Relaxed surfaces of Au (Fm-3m)

Miller indices refer to the conventional cell with roughly a = 4.1 Å. A slab's termination, or an adsorbate's site, needn't be the most stable one. Unless it was free, the lattice is the bulk crystal's, which may come from another functional.

A (111) slab with Cl added as an adsorbate (Au12Cl), relaxed in RPBE with the first 6 atoms held:
13
Lattice="0 5.1426 0 -4.4536 2.5713 0 0 0 21.4927" pbc="T T F"
Au 0 0 5.853
Au -1.485 2.571 5.853
Au -2.969 5.143 5.853
Au -2.969 1.714 8.296
Au 0 1.714 8.296
Au -1.485 4.285 8.296
Au -2.955 3.42 10.712
Au 0 3.445 10.712
Au -1.499 5.991 10.712
Au -1.562 2.616 13.108
Au 0 5.053 13.108
Au -2.891 5.188 13.108
Cl 0 1.714 15.137

A (111) slab with Cl added as an adsorbate (Au12Cl), relaxed in RPBE with the first 6 atoms held:
13
Lattice="0 5.1426 0 -4.4536 2.5713 0 0 0 21.4927" pbc="T T F"
Au 0 0 5.853
Au -1.485 2.571 5.853
Au -2.969 5.143 5.853
Au -2.969 1.714 8.296
Au 0 1.714 8.296
Au -1.485 4.285 8.296
Au -1.485 0.857 10.682
Au -2.969 3.428 10.732
Au 0 3.428 10.732
Au -4.419 2.552 13.12
Au -1.485 2.611 13.12
Au -3.003 5.123 13.12
Cl -1.485 0.857 15.208

A (111) slab with Cl added as an adsorbate (Au12Cl), relaxed in RPBE with the first 6 atoms held:
13
Lattice="0 5.1426 0 -4.4536 2.5713 0 0 0 21.4927" pbc="T T F"
Au 0 0 5.853
Au -1.485 2.571 5.853
Au -2.969 5.143 5.853
Au -2.969 1.714 8.296
Au 0 1.714 8.296
Au -1.485 4.285 8.296
Au -1.464 0.845 10.704
Au -2.99 3.416 10.704
Au 0 3.452 10.704
Au -1.485 2.571 13.073
Au -2.969 5.143 13.073
Au 0 0 13.161
Cl 0 0 15.537
